Relaxed structures: P63/mmc V2AlC(0001) on P-31m Ta2N(0001)

13 cells of V2AlC(0001) on 4 of Ta2N(0001), with [7-5-20] along [11-20]; the film is strained by +1.7% and +1.7% in the plane and −1.1% along its normal. The learned potential PET-MAD placed the film on the substrate, for up to three pairs of terminations. DFT then relaxed up to 6 Å on each side of the interface, with the rest of the substrate held and the rest of the film rigid, and the same atoms of each slab alone.

The interface (26 Al, 26 C, 36 N, 72 Ta and 52 V atoms), relaxed in r2SCAN+rVV10:
212
Lattice="10.5583 0 0 -5.2791 9.1437 0 0 0 40.32" pbc="T T F"
N 2.641 1.526 6.953
N 7.92 1.526 6.953
N 0.004 3.047 6.95
N 5.283 3.047 6.95
N 0.001 6.098 6.953
N 5.28 6.098 6.953
N -2.636 7.619 6.95
N 2.643 7.619 6.95
Ta 1.799 0.001 7.899
Ta 7.079 0.001 7.899
Ta -0.899 1.562 7.9
Ta 4.38 1.562 7.9
Ta 1.743 3.018 7.898
Ta 7.022 3.018 7.898
Ta -0.84 4.573 7.899
Ta 4.439 4.573 7.899
Ta -3.538 6.134 7.9
Ta 1.741 6.134 7.9
Ta -0.897 7.59 7.898
Ta 4.382 7.59 7.898
N 0.003 0.003 9.131
N 5.282 0.003 9.131
N -2.637 4.575 9.131
N 2.642 4.575 9.131
Ta 0.882 1.527 10.317
Ta 6.161 1.527 10.317
Ta -1.758 3.045 10.313
Ta 3.521 3.045 10.313
Ta 0.879 4.571 10.315
Ta 6.158 4.571 10.315
Ta -1.758 6.098 10.317
Ta 3.522 6.098 10.317
Ta -4.398 7.616 10.313
Ta 0.881 7.616 10.313
Ta -1.761 9.142 10.315
Ta 3.518 9.142 10.315
N 2.64 1.526 11.554
N 7.919 1.526 11.554
N 0 3.049 11.554
N 5.279 3.049 11.554
N 0 6.098 11.554
N 5.28 6.098 11.554
N -2.64 7.621 11.554
N 2.639 7.621 11.554
Ta 1.76 0 12.807
Ta 7.039 0 12.807
Ta -0.88 1.524 12.807
Ta 4.399 1.524 12.807
Ta 1.76 3.048 12.807
Ta 7.039 3.048 12.807
Ta -0.88 4.572 12.807
Ta 4.399 4.572 12.807
Ta -3.519 6.096 12.807
Ta 1.76 6.096 12.807
Ta -0.88 7.62 12.807
Ta 4.399 7.62 12.807
N 0 0 14.02
N 5.279 0 14.02
N -2.64 4.572 14.02
N 2.64 4.572 14.02
Ta 3.512 0.006 15.226
Ta 8.791 0 15.219
Ta 0.879 1.535 15.22
Ta 6.154 1.528 15.236
Ta 8.797 3.044 15.231
Ta 3.52 3.055 15.242
Ta 0.88 4.576 15.226
Ta 6.163 4.566 15.239
Ta -1.757 6.094 15.223
Ta 3.526 6.102 15.225
Ta -4.39 7.613 15.216
Ta 0.88 7.623 15.227
N 2.632 1.532 16.473
N 7.915 1.516 16.476
N 5.279 3.049 16.504
N 0 3.056 16.468
N 0 6.098 16.469
N 5.29 6.101 16.472
N -2.635 7.617 16.463
N 2.635 7.62 16.467
Ta 1.749 0.003 17.701
Ta -0.874 1.515 17.706
Ta 4.372 1.532 17.747
Ta 7.047 3.027 17.744
Ta 1.755 3.06 17.719
Ta -0.874 4.57 17.717
Ta 4.418 4.596 17.744
Ta -3.509 6.098 17.716
Ta 1.762 6.102 17.715
Ta -0.884 7.621 17.711
Ta 4.402 7.631 17.705
Ta 1.754 9.138 17.719
N 0.001 0 18.938
N 5.263 0.023 18.91
N 2.666 4.576 18.91
N 7.908 4.552 18.909
Ta 8.753 0.314 20.1
Ta 1.177 1.409 20.095
Ta 6.136 4.505 20.15
Ta 5.912 7.422 20.092
Ta 6.11 1.578 20.158
Ta 3.59 3.066 20.153
Ta -1.549 3.157 20.167
Ta 0.931 4.542 20.181
Ta -1.809 6.068 20.181
Ta 3.321 6.226 20.17
Ta 0.874 7.676 20.176
Ta -1.772 8.907 20.169
V -3.91 8.049 22.449
V 6.096 0.196 22.457
V 3.24 1.033 22.458
V 0.273 1.74 22.45
V 8.055 2.292 22.459
V 5.282 3.049 22.523
V 2.405 3.778 22.458
V -0.465 4.497 22.489
V 7.346 5.18 22.458
V 4.553 5.829 22.454
V 1.63 6.499 22.49
V -1.156 7.308 22.486
V 3.646 8.511 22.451
C 1.6 0.547 23.548
C 4.956 7.491 23.549
C 9.294 1.116 23.552
C 6.473 1.85 23.618
C 3.65 2.62 23.617
C 0.774 3.313 23.581
C -2.054 3.955 23.586
C 5.727 4.679 23.616
C 2.89 5.388 23.587
C 0.005 6.1 23.606
C -2.795 6.825 23.578
C 2.034 8.159 23.581
C -0.824 8.953 23.586
V 0.005 0.003 24.649
V 7.716 0.676 24.681
V 4.87 1.405 24.702
V 2.015 2.131 24.68
V -0.833 2.797 24.684
V 6.919 3.51 24.702
V 4.067 4.231 24.703
V 1.223 4.917 24.697
V -1.626 5.637 24.696
V 6.123 6.338 24.68
V 3.288 7.021 24.684
V 0.419 7.744 24.696
V -2.436 8.477 24.681
Al 6.095 0.238 26.825
Al 3.253 0.941 26.825
Al 0.41 1.645 26.825
Al 8.126 2.348 26.825
Al 5.283 3.051 26.825
Al 2.441 3.755 26.825
Al -0.402 4.458 26.825
Al 7.314 5.162 26.825
Al 4.471 5.865 26.825
Al 1.628 6.568 26.825
Al -1.214 7.272 26.825
Al -4.057 7.975 26.825
Al 3.659 8.678 26.825
V 0.005 0.002 28.96
V 7.721 0.706 28.96
V 4.878 1.409 28.96
V 2.035 2.112 28.96
V -0.807 2.816 28.96
V 6.909 3.519 28.96
V 4.066 4.222 28.96
V 1.223 4.926 28.96
V -1.619 5.629 28.96
V 6.096 6.332 28.96
V 3.254 7.036 28.96
V 0.411 7.739 28.96
V -2.432 8.443 28.96
C 1.63 0.471 30.07
C 9.346 1.174 30.07
C 6.503 1.878 30.07
C 3.661 2.581 30.07
C 0.818 3.284 30.07
C -2.025 3.988 30.07
C 5.691 4.691 30.07
C 2.848 5.394 30.07
C 0.006 6.098 30.07
C -2.837 6.801 30.07
C 4.879 7.505 30.07
C 2.036 8.208 30.07
C -0.806 8.911 30.07
V 6.096 0.239 31.174
V 3.253 0.942 31.174
V 0.411 1.645 31.174
V 8.126 2.349 31.174
V 5.284 3.052 31.174
V 2.441 3.756 31.174
V -0.401 4.459 31.174
V 7.314 5.162 31.174
V 4.472 5.866 31.174
V 1.629 6.569 31.174
V -1.214 7.272 31.174
V -4.056 7.976 31.174
V 3.659 8.679 31.174
Al 0.009 0.007 33.362
Al 7.725 0.71 33.362
Al 4.882 1.413 33.362
Al 2.04 2.117 33.362
Al -0.803 2.82 33.362
Al 6.913 3.523 33.362
Al 4.07 4.227 33.362
Al 1.228 4.93 33.362
Al -1.615 5.634 33.362
Al 6.101 6.337 33.362
Al 3.258 7.04 33.362
Al 0.415 7.744 33.362
Al -2.427 8.447 33.362

The strained slab of P63/mmc V2AlC(0001) alone (26 Al, 26 C and 52 V atoms), relaxed in r2SCAN+rVV10:
104
Lattice="10.5583 0 0 -5.2791 9.1437 0 0 0 24" pbc="T T F"
V 6.089 0.239 6.578
V 3.246 0.943 6.578
V 0.404 1.646 6.578
V 8.119 2.349 6.578
V 5.277 3.053 6.578
V 2.434 3.756 6.578
V -0.409 4.459 6.578
V 7.307 5.163 6.578
V 4.464 5.866 6.578
V 1.622 6.569 6.578
V -1.221 7.273 6.578
V -4.063 7.976 6.578
V 3.652 8.68 6.578
C 1.626 0.471 7.59
C 9.341 1.174 7.59
C 6.499 1.877 7.59
C 3.656 2.581 7.59
C 0.813 3.284 7.59
C -2.029 3.988 7.59
C 5.687 4.691 7.59
C 2.844 5.394 7.59
C 0.001 6.098 7.59
C -2.841 6.801 7.59
C 4.874 7.504 7.59
C 2.032 8.208 7.59
C -0.811 8.911 7.59
V 7.721 0.702 8.726
V 4.879 1.406 8.726
V 2.036 2.109 8.726
V -0.806 2.812 8.726
V 6.909 3.516 8.726
V 4.067 4.219 8.726
V 1.224 4.923 8.726
V -1.619 5.626 8.726
V 6.097 6.329 8.726
V 3.254 7.033 8.726
V 0.412 7.736 8.726
V -2.431 8.439 8.726
V -5.273 9.143 8.726
Al 6.093 0.236 10.875
Al 3.251 0.94 10.875
Al 0.408 1.643 10.875
Al 8.124 2.346 10.875
Al 5.281 3.05 10.875
Al 2.439 3.753 10.875
Al -0.404 4.457 10.875
Al 7.312 5.16 10.875
Al 4.469 5.863 10.875
Al 1.626 6.567 10.875
Al -1.216 7.27 10.875
Al -4.059 7.973 10.875
Al 3.657 8.677 10.875
V 0.003 0.001 13.01
V 7.719 0.704 13.01
V 4.876 1.407 13.01
V 2.033 2.111 13.01
V -0.809 2.814 13.01
V 6.907 3.517 13.01
V 4.064 4.221 13.01
V 1.221 4.924 13.01
V -1.621 5.628 13.01
V 6.094 6.331 13.01
V 3.252 7.034 13.01
V 0.409 7.738 13.01
V -2.433 8.441 13.01
C 1.628 0.469 14.119
C 9.344 1.173 14.119
C 6.501 1.876 14.119
C 3.659 2.579 14.119
C 0.816 3.283 14.119
C -2.027 3.986 14.119
C 5.689 4.689 14.119
C 2.846 5.393 14.119
C 0.004 6.096 14.119
C -2.839 6.8 14.119
C 4.877 7.503 14.119
C 2.034 8.206 14.119
C -0.808 8.91 14.119
V 6.094 0.237 15.223
V 3.251 0.94 15.223
V 0.409 1.644 15.223
V 8.124 2.347 15.223
V 5.282 3.05 15.223
V 2.439 3.754 15.223
V -0.403 4.457 15.223
V 7.312 5.16 15.223
V 4.47 5.864 15.223
V 1.627 6.567 15.223
V -1.216 7.271 15.223
V -4.058 7.974 15.223
V 3.657 8.677 15.223
Al 0.007 0.005 17.411
Al 7.723 0.708 17.411
Al 4.88 1.412 17.411
Al 2.038 2.115 17.411
Al -0.805 2.818 17.411
Al 6.911 3.522 17.411
Al 4.068 4.225 17.411
Al 1.226 4.928 17.411
Al -1.617 5.632 17.411
Al 6.099 6.335 17.411
Al 3.256 7.039 17.411
Al 0.413 7.742 17.411
Al -2.429 8.445 17.411

The interface (26 Al, 26 C, 36 N, 72 Ta and 52 V atoms), relaxed in r2SCAN+rVV10:
212
Lattice="10.5583 0 0 -5.2791 9.1437 0 0 0 40.32" pbc="T T F"
N 2.642 1.527 6.886
N 7.921 1.527 6.886
N 0.002 6.098 6.886
N 5.281 6.098 6.886
Ta 1.758 3.008 7.848
Ta 7.037 3.008 7.848
Ta -0.882 7.58 7.848
Ta 4.397 7.58 7.848
Ta 1.798 0.024 7.851
Ta 7.077 0.024 7.851
Ta 4.363 1.557 7.856
Ta 9.643 1.557 7.856
Ta -0.842 4.596 7.851
Ta 4.437 4.596 7.851
Ta 1.724 6.129 7.856
Ta 7.003 6.129 7.856
N 0.002 0.004 9.06
N 5.282 0.004 9.06
N -2.637 4.576 9.06
N 2.642 4.576 9.06
Ta 3.515 0 10.235
Ta 8.794 0 10.235
Ta 0.887 1.527 10.24
Ta 6.166 1.527 10.24
Ta 3.519 3.042 10.233
Ta 8.798 3.042 10.233
Ta 0.876 4.572 10.235
Ta 6.155 4.572 10.235
Ta -1.753 6.099 10.24
Ta 3.526 6.099 10.24
Ta 0.88 7.614 10.233
Ta 6.159 7.614 10.233
N 2.642 1.526 11.484
N 7.921 1.526 11.484
N -0.001 3.049 11.48
N 5.278 3.049 11.48
N 0.002 6.097 11.484
N 5.281 6.097 11.484
N -2.64 7.621 11.48
N 2.639 7.621 11.48
Ta 1.76 0 12.731
Ta 7.039 0 12.731
Ta -0.88 1.524 12.731
Ta 4.399 1.524 12.731
Ta 1.76 3.048 12.731
Ta 7.039 3.048 12.731
Ta -0.88 4.572 12.731
Ta 4.399 4.572 12.731
Ta -3.519 6.096 12.731
Ta 1.76 6.096 12.731
Ta -0.88 7.62 12.731
Ta 4.399 7.62 12.731
N 0 0 13.944
N 5.279 0 13.944
N -2.64 4.572 13.944
N 2.64 4.572 13.944
Ta 3.519 0 15.156
Ta 8.798 0 15.156
Ta 0.88 1.524 15.156
Ta 6.159 1.524 15.156
Ta -1.76 3.048 15.156
Ta 3.519 3.048 15.156
Ta 0.88 4.572 15.156
Ta 6.159 4.572 15.156
Ta -1.76 6.096 15.156
Ta 3.52 6.096 15.156
Ta -4.399 7.62 15.156
Ta 0.88 7.62 15.156
N 2.621 1.526 16.405
N 7.921 1.524 16.39
N 0.022 3.027 16.412
N 5.288 3.078 16.412
N 0.013 6.111 16.405
N 5.289 6.079 16.404
N -2.638 7.62 16.378
N 2.612 7.612 16.411
Ta 7.015 0.031 17.645
Ta 9.666 1.487 17.646
Ta 4.393 1.574 17.633
Ta 7.081 3.059 17.643
Ta -0.835 4.557 17.631
Ta -3.472 6.106 17.626
Ta 4.366 7.593 17.629
Ta -0.905 7.662 17.621
Ta -3.534 9.101 17.625
Ta 1.765 3.029 17.704
Ta 4.418 4.589 17.705
Ta 1.742 6.103 17.706
N 5.215 0.107 18.835
N -2.512 4.575 18.836
N 5.218 9.031 18.836
N 2.641 4.573 18.887
Ta 6.276 4.627 19.946
Ta 0.775 7.692 19.945
Ta 0.864 1.392 19.95
Ta 3.409 0.123 20.085
Ta 6.162 1.64 20.106
Ta -1.663 2.982 20.104
Ta -1.597 6.131 20.089
Ta 6.112 7.462 20.088
Ta 3.411 9.091 20.1
Ta 3.615 3.169 20.219
Ta 0.938 4.423 20.223
Ta 3.368 6.122 20.223
N -2.64 7.62 21.235
N 0.12 2.669 21.286
N 5.546 3.344 21.286
N 2.249 7.705 21.285
V 6.805 0.223 22.473
V 9.601 1.215 22.476
V 1.835 1.908 22.482
V 7.345 3.139 22.473
V 5.352 5.21 22.485
V 0.727 6.606 22.486
V 4.642 2.38 22.648
V -0.269 3.937 22.646
V 2.636 4.574 22.626
V -2.365 6.065 22.585
V 3.536 7.407 22.646
V -4.129 8.158 22.585
V -1.434 8.643 22.588
C 0.627 0.664 23.63
C 7.027 4.785 23.63
C 0.257 8.27 23.629
C 3.435 1.213 23.674
C 6.293 1.927 23.673
C -1.481 2.732 23.674
C 1.385 3.443 23.717
C 4.244 4.055 23.718
C -0.672 5.565 23.673
C 2.284 6.224 23.718
C 5.15 6.943 23.674
C 3.103 9.063 23.672
C -2.64 7.621 23.829
V 7.919 1.526 24.735
V 2.217 0.15 24.792
V 5.098 0.761 24.752
V 0.188 2.251 24.791
V 3.018 2.892 24.777
V 5.876 3.615 24.793
V -1.895 4.351 24.753
V 0.991 5.084 24.777
V 3.901 5.744 24.779
V 6.68 6.421 24.792
V -0.982 7.149 24.793
V 1.852 7.857 24.791
V 4.711 8.608 24.753
Al 6.698 0.353 26.92
Al 9.541 1.057 26.92
Al 1.825 1.76 26.92
Al 4.668 2.463 26.92
Al 7.51 3.167 26.92
Al -0.205 3.87 26.92
Al 2.637 4.574 26.92
Al 5.48 5.277 26.92
Al -2.236 5.98 26.92
Al 0.607 6.684 26.92
Al 3.45 7.387 26.92
Al -4.266 8.09 26.92
Al -1.424 8.794 26.92
V 2.231 0.12 29.055
V 5.073 0.824 29.055
V 7.916 1.527 29.055
V 0.2 2.23 29.055
V 3.043 2.934 29.055
V 5.885 3.637 29.055
V -1.83 4.34 29.055
V 1.012 5.044 29.055
V 3.855 5.747 29.055
V 6.698 6.451 29.055
V -1.018 7.154 29.055
V 1.825 7.857 29.055
V 4.667 8.561 29.055
C 0.607 0.59 30.164
C 3.449 1.293 30.164
C 6.292 1.997 30.164
C -1.424 2.7 30.164
C 1.419 3.404 30.164
C 4.261 4.107 30.164
C 7.104 4.81 30.164
C -0.612 5.514 30.164
C 2.231 6.217 30.164
C 5.073 6.92 30.164
C -2.642 7.624 30.164
C 0.2 8.327 30.164
C 3.043 9.03 30.164
V 6.699 0.353 31.268
V 9.542 1.057 31.268
V 1.826 1.76 31.268
V 4.669 2.464 31.268
V 7.511 3.167 31.268
V -0.204 3.87 31.268
V 2.638 4.574 31.268
V 5.481 5.277 31.268
V -2.235 5.98 31.268
V 0.608 6.684 31.268
V 3.45 7.387 31.268
V -4.265 8.091 31.268
V -1.423 8.794 31.268
Al 2.237 0.122 33.456
Al 5.079 0.825 33.456
Al 7.922 1.529 33.456
Al 0.206 2.232 33.456
Al 3.049 2.935 33.456
Al 5.891 3.639 33.456
Al -1.824 4.342 33.456
Al 1.018 5.045 33.456
Al 3.861 5.749 33.456
Al 6.704 6.452 33.456
Al -1.012 7.155 33.456
Al 1.831 7.859 33.456
Al 4.673 8.562 33.456

The interface (26 Al, 26 C, 36 N, 72 Ta and 52 V atoms), relaxed in r2SCAN+rVV10:
212
Lattice="10.5583 0 0 -5.2791 9.1437 0 0 0 40.32" pbc="T T F"
Ta 1.82 0.002 7.332
Ta 7.099 0.002 7.332
Ta -0.909 1.582 7.335
Ta 4.37 1.582 7.335
Ta 1.73 3.003 7.331
Ta 7.009 3.003 7.331
Ta -0.82 4.574 7.332
Ta 4.46 4.574 7.332
Ta -3.549 6.154 7.335
Ta 1.73 6.154 7.335
Ta -0.91 7.575 7.331
Ta 4.369 7.575 7.331
N 0.001 0.003 8.482
N 5.28 0.003 8.482
N -2.639 4.574 8.482
N 2.64 4.574 8.482
Ta 3.526 -0.001 9.685
Ta 8.805 -0.001 9.685
Ta 0.879 1.52 9.686
Ta 6.158 1.52 9.686
Ta -1.76 3.051 9.684
Ta 3.52 3.051 9.684
Ta 0.886 4.571 9.685
Ta 6.165 4.571 9.685
Ta -1.76 6.092 9.686
Ta 3.519 6.092 9.686
Ta -4.399 7.622 9.684
Ta 0.88 7.622 9.684
N 2.641 1.526 10.924
N 7.92 1.526 10.924
N 0.001 3.049 10.924
N 5.28 3.049 10.924
N 0.001 6.097 10.924
N 5.28 6.097 10.924
N -2.639 7.62 10.924
N 2.641 7.62 10.924
Ta 1.76 0 12.169
Ta 7.039 0 12.169
Ta -0.88 1.524 12.169
Ta 4.399 1.524 12.169
Ta 1.76 3.048 12.169
Ta 7.039 3.048 12.169
Ta -0.88 4.572 12.169
Ta 4.399 4.572 12.169
Ta -3.519 6.096 12.169
Ta 1.76 6.096 12.169
Ta -0.88 7.62 12.169
Ta 4.399 7.62 12.169
N 0 0 13.382
N 5.279 0 13.382
N -2.64 4.572 13.382
N 2.64 4.572 13.382
Ta 3.519 0 14.595
Ta 8.798 0 14.595
Ta 0.88 1.524 14.595
Ta 6.159 1.524 14.595
Ta -1.76 3.048 14.595
Ta 3.519 3.048 14.595
Ta 0.88 4.572 14.595
Ta 6.159 4.572 14.595
Ta -1.76 6.096 14.595
Ta 3.52 6.096 14.595
Ta -4.399 7.62 14.595
Ta 0.88 7.62 14.595
N -0.001 3.05 15.843
N 5.276 3.04 15.844
N 5.281 6.098 15.828
N -2.629 7.622 15.845
N 2.635 7.628 15.843
N 2.647 1.523 15.852
N 7.915 1.52 15.852
N -0.002 6.102 15.851
Ta -0.876 1.526 17.095
Ta 4.411 1.528 17.125
Ta 7.024 3.044 17.097
Ta 1.765 3.057 17.09
Ta -0.88 4.576 17.096
Ta 4.412 4.586 17.073
Ta 1.762 6.119 17.095
Ta 7.025 6.104 17.078
Ta -0.881 7.631 17.123
Ta 4.408 7.611 17.076
Ta -3.498 9.136 17.101
Ta 1.76 9.139 17.125
N 0.011 0.015 18.271
N 5.282 0.001 18.342
N -2.635 4.565 18.271
N 2.628 4.577 18.269
Ta 0.94 1.559 19.498
Ta 8.796 2.986 19.487
Ta 3.659 3.092 19.464
Ta 0.824 4.617 19.489
Ta 6.218 4.595 19.538
Ta 3.512 6.044 19.528
Ta -1.865 6.203 19.471
Ta 6.119 7.668 19.539
Ta 3.487 9.007 19.465
Ta 3.53 0.104 19.601
Ta 6.243 1.473 19.6
Ta 0.796 7.579 19.6
N -0.004 3.056 20.44
N 8.111 1.292 20.714
N 2.763 1.818 20.733
N 5.426 3.064 20.681
N -0.307 6.057 20.73
N 5.276 6.096 20.742
N 2.582 7.482 20.686
N -2.727 7.755 20.694
V 4.759 1.696 22.02
V -1.21 7.82 22.023
V 1.744 8.726 22.034
V 9.788 0.308 22.134
V 2.752 3.716 22.134
V -1.97 5.073 22.135
V 2.026 0.886 22.195
V 7.69 2.359 22.203
V 5.599 4.48 22.18
V 0.853 5.862 22.202
V 3.735 6.616 22.174
V -4.045 7.152 22.176
V 0.006 3.035 22.259
C 3.657 0.385 23.2
C 6.442 1.197 23.2
C 4.388 3.277 23.241
C 7.255 4.005 23.249
C 2.499 5.412 23.243
C -2.397 6.71 23.24
C 0.476 7.525 23.202
C 3.301 8.262 23.245
C -4.461 8.829 23.247
C 9.312 1.882 23.287
C 1.627 2.524 23.294
C -0.368 4.697 23.29
C 5.283 6.083 23.413
V 6.042 2.798 24.341
V 2.062 7.063 24.343
V -2.81 8.384 24.34
V 0.005 9.135 24.266
V 8.095 0.712 24.356
V 0.401 1.354 24.372
V 3.254 2.055 24.356
V -1.645 3.533 24.37
V 1.261 4.217 24.369
V 4.037 4.906 24.359
V 6.927 5.597 24.36
V -0.773 6.342 24.355
V 4.886 7.749 24.361
Al 9.751 0.221 26.494
Al 2.035 0.925 26.494
Al 4.878 1.628 26.494
Al 7.721 2.331 26.494
Al 0.005 3.035 26.494
Al 2.848 3.738 26.494
Al 5.69 4.441 26.494
Al -2.026 5.145 26.494
Al 0.817 5.848 26.494
Al 3.66 6.552 26.494
Al -4.056 7.255 26.494
Al -1.213 7.958 26.494
Al 1.629 8.662 26.494
V 8.126 0.692 28.629
V 0.41 1.395 28.629
V 3.253 2.098 28.629
V 6.096 2.802 28.629
V -1.62 3.505 28.629
V 1.222 4.208 28.629
V 4.065 4.912 28.629
V 6.908 5.615 28.629
V -0.808 6.319 28.629
V 2.035 7.022 28.629
V 4.877 7.725 28.629
V -2.838 8.429 28.629
V 0.004 9.132 28.629
C 3.659 0.458 29.738
C 6.502 1.161 29.738
C 9.344 1.865 29.738
C 1.629 2.568 29.738
C 4.471 3.272 29.738
C 7.314 3.975 29.738
C -0.402 4.678 29.738
C 2.441 5.382 29.738
C 5.284 6.085 29.738
C -2.432 6.788 29.738
C 0.41 7.492 29.738
C 3.253 8.195 29.738
C -4.463 8.898 29.738
V 9.752 0.222 30.843
V 2.036 0.925 30.843
V 4.879 1.628 30.843
V 7.721 2.332 30.843
V 0.006 3.035 30.843
V 2.848 3.738 30.843
V 5.691 4.442 30.843
V -2.025 5.145 30.843
V 0.818 5.848 30.843
V 3.66 6.552 30.843
V -4.055 7.255 30.843
V -1.213 7.958 30.843
V 1.63 8.662 30.843
Al 8.132 0.693 33.031
Al 0.416 1.397 33.031
Al 3.259 2.1 33.031
Al 6.101 2.803 33.031
Al -1.614 3.507 33.031
Al 1.228 4.21 33.031
Al 4.071 4.913 33.031
Al 6.914 5.617 33.031
Al -0.802 6.32 33.031
Al 2.041 7.024 33.031
Al 4.883 7.727 33.031
Al -2.832 8.43 33.031
Al 0.01 9.134 33.031
